Relaxed surfaces of CdCuGaS3 (C2221)

Miller indices refer to the conventional cell with roughly a = 16.4 Å, b = 5.5 Å, c = 5.5 Å. A slab's termination, or an adsorbate's site, needn't be the most stable one. Unless it was free, the lattice is the bulk crystal's, which may come from another functional.

A (011) slab (12 Cd, 12 Cu, 12 Ga and 36 S atoms), relaxed in r2SCAN+rVV10:
72
Lattice="7.6924 0 0 0 16.5474 0 0 0 24.0618" pbc="T T F"
S 3.761 2.419 6.845
S 7.604 14.092 6.928
S 7.603 8.311 6.993
S 3.815 14.113 6.967
S 7.672 2.497 7.211
S 3.774 8.277 7.302
Cd 5.582 3.769 7.631
Ga 5.724 15.031 7.641
Cd 2.018 3.857 7.668
Cu 1.846 14.952 7.662
Ga 1.746 9.152 7.812
Cu 5.779 9.237 7.827
Cu 3.76 1.505 8.93
Cd 3.753 12.502 8.888
Cd 7.662 12.563 8.921
Cu 7.682 7.24 9.002
Ga 7.658 1.311 9.121
S 5.792 5.775 9.085
S 1.902 0.078 9.18
S 5.668 0.121 9.178
S 1.878 5.808 9.189
Ga 3.859 6.995 9.18
S 1.837 10.899 9.219
S 5.721 10.949 9.272
S 3.807 2.602 10.993
S 3.749 14.046 10.958
S 7.638 14.081 11.002
Cu 5.677 15.312 11.036
S 7.601 2.564 11.052
Cd 5.724 4.248 11.133
S 3.797 8.291 11.103
S 7.602 8.323 11.061
Cu 1.869 9.549 11.105
Ga 5.686 9.631 11.147
Ga 1.862 15.337 11.074
Cd 1.839 4.176 11.171
Ga 3.783 1.357 12.915
Cd 7.631 12.449 12.89
Cd 3.745 12.522 12.928
S 1.868 0.05 13.001
S 5.673 0.018 12.959
Cu 7.601 1.276 12.956
Cu 3.792 7.038 13.026
Ga 7.608 7.063 12.987
S 1.869 10.837 13.01
S 1.832 5.807 13.059
S 5.721 5.772 13.104
S 5.663 10.876 13.069
S 7.633 2.625 14.843
S 3.748 2.675 14.79
S 3.801 8.395 14.883
S 7.568 8.352 14.882
Ga 1.812 9.584 14.94
S 7.592 14.081 14.873
Ga 5.61 15.268 14.882
S 3.678 14.049 14.977
Cd 1.808 4.289 15.141
Cu 5.71 9.779 15.132
Cu 1.787 15.514 15.059
Cd 5.716 4.229 15.173
Ga 0.032 0.879 16.249
Cu 3.691 0.963 16.235
Cu 7.624 6.679 16.4
Ga 3.746 6.757 16.42
Cd 3.888 12.042 16.43
Cd 7.452 12.131 16.393
S 5.695 0.003 16.76
S 1.797 10.771 16.85
S 1.867 0.037 17.068
S 1.866 5.818 17.134
S 5.655 5.84 17.094
S 5.708 10.693 17.217

A (310) slab (6 Cd, 6 Cu, 6 Ga and 18 S atoms), relaxed in r2SCAN+rVV10:
36
Lattice="5.4206 0 0 0 11.6397 0 0 0 24.4384" pbc="T T F"
S 4.092 6.801 7.122
S 4.272 10.551 7.122
S 3.837 3.152 7.35
Cd 5.155 1.153 7.809
Ga 5.134 8.581 7.774
Cu 5.026 4.971 7.949
Cu 2.926 6.701 9.083
S 1.465 8.569 9.173
Cd 2.749 10.73 9.151
Ga 2.773 3.111 9.329
S 1.389 4.947 9.322
S 1.474 1.208 9.548
S 4.173 6.731 11.047
S 4.109 3.014 11.234
Ga 0.07 4.862 11.21
Cd 0.102 8.855 11.314
S 4.078 10.917 11.341
Cu 0.025 1.137 11.355
Cu 2.735 2.947 13.084
S 1.368 4.807 13.098
Cd 2.812 6.869 13.124
S 1.399 1.07 13.205
Ga 2.78 10.862 13.228
S 1.462 8.993 13.391
S 4.184 2.876 14.89
Ga 0.062 0.973 15.109
S 4.1 10.776 15.116
Cd 0.038 4.994 15.287
S 4.175 7.155 15.266
Cu 0.216 9.023 15.356
Cu 2.316 10.753 16.489
Cd 2.445 2.931 16.629
Ga 2.423 7.143 16.665
S 1.127 0.932 17.088
S 1.562 5.172 17.316
S 1.381 8.923 17.317

A (110) slab (4 Cd, 4 Cu, 4 Ga and 12 S atoms), relaxed in r2SCAN+rVV10:
24
Lattice="5.4206 0 0 0 8.7122 0 0 0 23.9597" pbc="T T F"
S 3.587 4.93 7.019
S 1.249 7.382 8.066
Cu 2.793 0.131 8.218
Cd 5.259 3.755 8.217
S 4.441 1.311 8.847
Ga 2.74 5.8 8.865
Ga 0.072 8.199 9.838
S 1.454 4.208 9.981
Cd 2.761 2.129 10.585
S 4.066 6.583 10.638
S 1.375 0.264 11.543
Cu 0.017 4.993 11.595
S 4.085 3.319 12.416
Cu 2.727 7.302 12.364
S 1.356 5.712 13.322
Cd 0.05 1.454 13.375
S 4.164 8.088 13.979
Ga 2.782 4.096 14.122
S 1.731 2.272 15.113
Ga 0.03 6.495 15.095
Cu 0.083 3.452 15.742
Cd 2.549 8.54 15.743
S 3.959 4.913 15.894
S 0.877 7.365 16.941

A (201) slab (6 Cd, 6 Cu, 6 Ga and 18 S atoms), relaxed in r2SCAN+rVV10 with the first 12 atoms held:
36
Lattice="5.4581 0 0 -2.729 9.8912 0 0 0 27.5173" pbc="T T F"
S 4.111 1.887 11.724
Cd 0 4.006 11.922
S -1.382 6.077 12.22
Ga 0 7.849 12.644
S -1.364 9.654 13.081
Ga 2.729 1.568 13.518
S 1.347 3.341 13.942
Cd 2.729 5.412 14.24
S 1.382 7.53 14.438
Cu 2.729 9.346 14.903
S 4.093 1.248 15.348
Cu 0 3.042 15.793
S 1.055 8.775 6.956
S 4.2 3.071 7.607
Cd 5.132 0.707 7.72
S -1.442 6.691 8.473
Ga -0.32 4.807 8.601
Ga 0.028 8.434 8.864
S 1.376 0.331 9.463
Cd 2.756 2.387 9.609
S 1.452 4.559 9.924
Cu 2.756 6.437 10.365
S 1.334 8.172 10.795
Cu -0.016 0.06 11.263
S -1.326 4.861 16.226
Cd 0.029 6.941 16.483
S -1.318 9.063 16.719
Ga 2.751 0.985 17.227
S 1.37 2.787 17.602
Ga 2.856 4.508 18.113
S 1.579 6.428 18.445
Cd 2.49 8.761 18.501
Cu -0.367 2.606 18.969
S 3.84 0.713 19.186
Cu -0.008 5.423 19.431
S 3.886 4.164 20.067

A (310) slab (6 Cd, 6 Cu, 6 Ga and 18 S atoms), relaxed in r2SCAN+rVV10:
36
Lattice="5.4206 0 0 0 11.6397 0 0 0 24.3878" pbc="T T F"
S 1.44 0.845 6.93
S 1.288 5.08 7.237
S 1.351 8.706 7.412
Cd 2.446 2.928 7.636
Cu 2.369 10.685 7.793
Ga 2.365 6.811 8.026
Cd 0.193 1.036 9.063
S 4.148 10.605 9.146
Cu 0.184 4.945 9.254
Ga 5.419 8.747 9.251
S 4.155 3.125 9.441
S 4.17 6.785 9.353
S 1.36 8.617 11.097
S 1.433 4.896 11.198
Cu 2.757 6.771 11.167
Cd 2.699 10.752 11.194
S 1.395 1.243 11.337
Ga 2.817 3.039 11.306
Ga 0.107 4.884 13.082
S 4.105 6.68 13.051
Cu 0.047 1.152 13.221
S 4.143 3.027 13.19
Cd 5.409 8.811 13.194
S 4.071 10.946 13.29
S 1.444 4.798 14.946
S 1.46 1.138 15.035
Cu 2.894 2.979 15.134
Ga 2.708 10.816 15.137
S 1.437 8.958 15.242
Cd 2.904 6.887 15.324
Ga 5.076 1.112 16.362
Cu 5.079 8.877 16.595
Cd 5.156 4.995 16.752
S 4.061 10.856 16.976
S 3.999 2.843 17.151
S 4.15 7.078 17.458

A (100) slab (4 Cd, 4 Cu, 4 Ga and 12 S atoms), relaxed in r2SCAN+rVV10:
24
Lattice="5.4206 0 0 0 5.4581 0 0 0 30.8329" pbc="T T F"
Cd 0 0 8.332
S 3.742 1.563 8.673
S 1.679 3.895 8.673
Cu 0 2.729 9.875
Ga 2.71 0 10.023
S 1.312 1.36 11.267
S 4.108 4.099 11.267
Cu 2.71 2.729 12.496
Ga 0 0 12.57
S 4.074 1.382 13.795
S 1.346 4.076 13.795
Cd 2.71 0 15.39
Cd 0 2.729 15.443
S 1.364 1.347 17.038
S 4.057 4.111 17.038
Cu 0 0 18.337
Ga 2.71 2.729 18.263
S 4.022 1.369 19.565
S 1.398 4.089 19.565
Ga 0 2.729 20.81
Cu 2.71 0 20.958
S 1.032 1.166 22.16
S 4.389 4.292 22.16
Cd 2.71 2.729 22.501

A (310) slab (10 Cd, 10 Cu, 10 Ga and 30 S atoms), relaxed in r2SCAN+rVV10 with the first 24 atoms held:
60
Lattice="5.4206 0 0 0 11.6397 0 0 0 32.1978" pbc="T T F"
S 1.326 4.781 13.035
Cu 2.71 2.935 13.103
S 1.355 1.082 13.19
Cd 2.71 6.868 13.156
Ga 2.71 10.859 13.266
S 1.384 8.998 13.369
S 4.095 2.886 14.949
Ga 0 1.025 15.052
S 4.065 10.803 15.129
Cd 0 5.016 15.162
Cu 0 8.95 15.215
S 4.036 7.104 15.283
S 1.326 0.942 16.915
Cd 2.71 3.029 17.036
Cu 2.71 10.736 16.983
Ga 2.71 7.02 17.145
S 1.355 8.882 17.069
S 1.384 5.159 17.248
S 4.095 10.687 18.829
Ga 0 8.826 18.932
Cd 0 1.177 19.042
S 4.065 6.964 19.008
Cu 0 5.111 19.095
S 4.036 3.265 19.163
S 4.016 6.802 7.125
S 4.191 10.549 7.13
S 3.761 3.147 7.346
Cd 5.082 1.15 7.804
Ga 5.062 8.581 7.774
Cu 4.953 4.966 7.934
Cu 2.862 6.705 9.093
S 1.395 8.568 9.172
Cd 2.681 10.729 9.169
Ga 2.7 3.108 9.329
S 1.321 4.949 9.298
S 1.401 1.206 9.543
S 4.092 6.732 11.07
S 4.048 3.012 11.227
Ga 5.416 4.866 11.178
Cd 0.015 8.86 11.295
Cu 5.382 1.132 11.354
S 4.001 10.923 11.365
Cu 2.671 6.913 20.844
S 1.291 8.762 20.833
Cd 2.725 10.825 20.903
Ga 2.706 3.179 21.019
S 1.337 5.034 20.971
S 1.381 1.313 21.128
S 4.111 6.84 22.655
S 4.031 3.096 22.9
Ga 5.41 4.937 22.869
Cd 5.392 8.956 23.029
S 4.105 11.117 23.026
Cu 0.152 1.34 23.104
Cu 2.243 3.079 24.264
Cd 2.371 6.895 24.393
Ga 2.352 11.105 24.424
S 1.051 4.898 24.852
S 1.306 1.244 25.073
S 1.481 9.136 25.068

A (011) slab (18 Cd, 18 Cu, 18 Ga and 54 S atoms), relaxed in r2SCAN+rVV10 with the first 36 atoms held:
108
Lattice="7.6924 0 0 0 16.5474 0 0 0 29.8309" pbc="T T F"
S 1.844 0 12.992
S 5.689 0 12.993
Ga 3.767 1.27 12.992
Cu 7.613 1.256 12.992
S 1.836 5.753 12.959
S 5.698 5.753 13.026
Cu 3.767 7.017 12.992
Ga 7.613 7.004 12.992
S 1.877 10.794 13.001
S 5.657 10.794 12.984
Cd 7.613 12.363 12.992
Cd 3.767 12.458 12.992
S 3.72 2.521 14.907
S 7.633 2.521 14.924
Cd 5.677 4.09 14.915
Cd 1.83 4.184 14.915
S 3.753 8.274 14.916
S 7.6 8.274 14.915
Ga 1.83 9.544 14.915
Cu 5.677 9.53 14.915
S 3.761 14.027 14.949
S 7.592 14.027 14.882
Cu 1.83 15.291 14.915
Ga 5.677 15.277 14.915
S 1.817 0 16.839
S 5.664 0 16.838
Cu 3.74 1.256 16.839
Ga 7.586 1.27 16.839
S 5.655 5.753 16.805
Ga 3.74 7.004 16.839
Cu 7.586 7.017 16.839
S 1.784 10.794 16.83
S 5.696 10.794 16.847
Cd 3.74 12.363 16.839
Cd 7.586 12.458 16.839
S 1.825 5.753 16.872
S 3.77 2.299 6.887
S 7.597 14.053 6.944
S 7.617 8.261 6.977
S 3.812 14.074 6.982
S 7.668 2.399 7.226
S 3.771 8.242 7.267
Cd 5.583 3.685 7.621
Cd 2.018 3.762 7.637
Cu 1.841 14.906 7.677
Ga 5.719 14.989 7.661
Ga 1.749 9.129 7.792
Cu 5.781 9.186 7.776
Cd 3.757 12.47 8.913
Cu 3.765 1.438 9
S 5.789 5.726 9.027
Cu 7.68 7.191 8.987
Cd 7.66 12.538 8.953
S 1.88 5.746 9.116
Ga 3.854 6.944 9.134
S 1.902 0.014 9.212
S 5.67 0.048 9.233
Ga 7.655 1.235 9.155
S 1.836 10.862 9.211
S 5.726 10.901 9.214
S 3.757 13.98 10.998
S 3.814 2.542 11.067
S 7.597 2.516 11.07
Cd 1.842 4.107 11.074
Cd 5.725 4.201 11.065
S 3.795 8.24 11.057
S 7.611 8.264 11.052
Cu 1.867 9.505 11.086
Ga 5.692 9.567 11.069
S 7.64 13.996 11.063
Cu 5.69 15.243 11.098
Ga 1.861 15.254 11.094
Cu 1.793 9.505 18.745
Cu 5.663 15.243 18.733
Ga 1.8 15.254 18.737
S 3.756 2.516 18.761
S 7.539 2.542 18.764
Cd 1.819 4.107 18.757
Cd 5.628 4.201 18.766
S 7.559 8.24 18.774
S 3.742 8.264 18.778
Ga 5.661 9.567 18.762
S 3.713 13.996 18.768
S 7.596 13.98 18.833
S 1.759 0.014 20.619
S 5.683 0.048 20.598
S 1.824 10.862 20.62
S 5.627 10.901 20.616
Ga 3.698 1.235 20.676
S 1.781 5.746 20.715
Ga 7.5 6.944 20.697
Cu 7.589 1.438 20.831
S 5.564 5.726 20.804
Cu 3.673 7.191 20.844
Cd 3.693 12.538 20.878
Cd 7.596 12.47 20.918
Ga 1.912 9.129 22.039
Cu 5.573 9.186 22.055
Cd 5.77 3.685 22.21
Cd 1.643 3.762 22.194
Cu 1.82 14.906 22.153
Ga 5.635 14.989 22.17
S 3.685 2.399 22.605
S 7.583 8.242 22.564
S 7.542 14.074 22.849
S 7.583 2.299 22.943
S 3.736 8.261 22.854
S 3.756 14.053 22.887

A (310) slab (10 Cd, 10 Cu, 10 Ga and 30 S atoms), relaxed in r2SCAN+rVV10 with the first 24 atoms held:
60
Lattice="5.4206 0 0 0 11.6397 0 0 0 32.1472" pbc="T T F"
S 4.095 6.725 12.984
Ga 0 4.864 13.087
S 4.065 3.002 13.163
Cd 0 8.855 13.197
Cu 0 1.149 13.25
S 4.036 10.943 13.318
S 1.326 4.781 14.949
Cu 2.71 2.935 15.017
S 1.355 1.082 15.104
Cd 2.71 6.868 15.07
Ga 2.71 10.859 15.18
S 1.384 8.998 15.283
S 4.095 2.886 16.864
Ga 0 1.025 16.967
S 4.065 10.803 17.043
Cd 0 5.016 17.077
Cu 0 8.95 17.13
S 4.036 7.104 17.198
S 1.326 0.942 18.829
Cu 2.71 10.736 18.897
Cd 2.71 3.029 18.95
S 1.355 8.882 18.984
Ga 2.71 7.02 19.06
S 1.384 5.159 19.163
S 1.378 0.842 6.931
S 1.228 5.078 7.237
S 1.295 8.712 7.405
Cd 2.393 2.925 7.622
Cu 2.316 10.688 7.797
Ga 2.306 6.813 8.016
Cd 0.142 1.038 9.073
Ga 5.363 8.756 9.244
S 4.09 10.612 9.155
Cu 0.137 4.947 9.261
S 4.121 6.788 9.329
S 4.097 3.129 9.429
Cu 2.692 6.768 11.126
S 1.322 8.629 11.08
S 1.368 4.898 11.215
Cd 2.663 10.767 11.219
Ga 2.747 3.034 11.284
S 1.332 1.24 11.352
S 4.042 10.645 20.795
Cd 5.373 1.118 20.928
S 4.078 6.987 20.932
Ga 0.037 8.851 20.864
Cu 5.402 5.117 21.021
S 4.032 3.256 21.067
S 1.387 8.755 22.718
S 1.411 5.097 22.818
Ga 2.652 3.129 22.904
Cu 2.847 6.937 22.887
S 1.379 1.273 22.992
Cd 2.853 10.847 23.074
Ga 5.016 5.071 24.131
Cu 5.026 1.197 24.35
Cd 5.103 8.96 24.525
S 4.005 3.173 24.742
S 3.939 6.807 24.91
S 4.088 11.043 25.216
